Relaxed crystal structures

K2SnCl2F4 (I4/mmm), relaxed in r2SCAN:
{"group": "I4/mmm", "cell": {"a": 6.937, "c": 8.694}, "sites": [["K", "4d", 0, 0.5, 0.25], ["Sn", "2a", 0, 0, 0], ["Cl", "4e", 0, 0, 0.2791], ["F", "8i", 0.2852, 0, 0]]}

KGaCl4 (Pnna), relaxed in r2SCAN:
{"group": "Pnna", "cell": {"a": 7.319, "b": 9.873, "c": 9.718}, "sites": [["K", "4d", 0.6813, 0.25, 0.25], ["Ga", "4c", 0.25, 0, 0.182], ["Cl", "8e", 0.3304, 0.1736, 0.056], ["Cl", "8e", 0.0129, 0.0428, 0.3126]]}

KAlBr4 (Pnna), relaxed in r2SCAN:
{"group": "Pnna", "cell": {"a": 7.694, "b": 10.38, "c": 10.318}, "sites": [["K", "4d", 0.6762, 0.25, 0.25], ["Al", "4c", 0.25, 0, 0.1804], ["Br", "8e", 0.329, 0.1749, 0.0548], ["Br", "8e", 0.0125, 0.0434, 0.3121]]}

CsKHfCl6 (F-43m), relaxed in r2SCAN:
{"group": "F-43m", "cell": {"a": 10.281}, "sites": [["Hf", "4a", 0, 0, 0], ["K", "4c", 0.25, 0.25, 0.25], ["Cs", "4d", 0.75, 0.75, 0.75], ["Cl", "24f", 0.2388, 0, 0]]}

KInCl4 (Pnna), relaxed in r2SCAN:
{"group": "Pnna", "cell": {"a": 7.599, "b": 9.94, "c": 9.878}, "sites": [["K", "4d", 0.6841, 0.25, 0.25], ["In", "4c", 0.25, 0, 0.1833], ["Cl", "8e", 0.3437, 0.1869, 0.0505], ["Cl", "8e", 0.996, 0.0431, 0.3169]]}

KBBr4 (Pnna), relaxed in r2SCAN:
{"group": "Pnna", "cell": {"a": 7.32, "b": 10.361, "c": 9.957}, "sites": [["K", "4d", 0.6813, 0.25, 0.25], ["B", "4c", 0.25, 0, 0.1867], ["Br", "8e", 0.3102, 0.1548, 0.0723], ["Br", "8e", 0.0315, 0.0365, 0.3086]]}

KInCl4 (Pnma), no spin, relaxed in r2SCAN:
{"group": "Pnma", "cell": {"a": 10.242, "b": 7.623, "c": 10.018}, "sites": [["K", "4c", 0.223, 0.25, 0.2392], ["In", "4c", 0.0309, 0.25, 0.687], ["Cl", "4c", 0.8376, 0.25, 0.5558], ["Cl", "4c", 0.2255, 0.25, 0.5583], ["Cl", "8d", 0.0297, 0.9871, 0.815]]}

CsKHfCl6 (P21/m), relaxed in r2SCAN:
{"group": "P2_1/m", "cell": {"a": 7.277, "b": 7.274, "c": 10.218, "beta": 90.13}, "sites": [["Cs", "2e", 0.2504, 0.25, 0], ["K", "2e", 0.2467, 0.25, 0.5], ["Hf", "2e", 0.7512, 0.25, 0.7373], ["Cl", "2e", 0.7464, 0.25, 0.9793], ["Cl", "2e", 0.7594, 0.25, 0.4996], ["Cl", "4f", 0.0105, 0.5111, 0.259], ["Cl", "4f", 0.4876, 0.5116, 0.2663]]}

CsKHfCl6 (P63mc), relaxed in r2SCAN:
{"group": "P6_3mc", "cell": {"a": 7.241, "c": 11.844}, "sites": [["Hf", "2b", "1/3", "2/3", 0.25], ["K", "2b", "1/3", "2/3", 0.8641], ["Cs", "2a", 0, 0, 0.6138], ["Cl", "6c", 0.1713, 0.8287, 0.3657], ["Cl", "6c", 0.4926, 0.5074, 0.1291]]}

CsKHfCl6 (P-43m), relaxed in r2SCAN:
{"group": "P-43m", "cell": {"a": 10.269}, "sites": [["K", "1a", 0, 0, 0], ["K", "3d", 0.5, 0, 0], ["Cs", "1b", 0.5, 0.5, 0.5], ["Cs", "3c", 0, 0.5, 0.5], ["Hf", "4e", 0.2438, 0.2438, 0.2438], ["Cl", "12i", 0.244, 0.244, 0.0058], ["Cl", "12i", 0.2435, 0.2435, 0.4838]]}
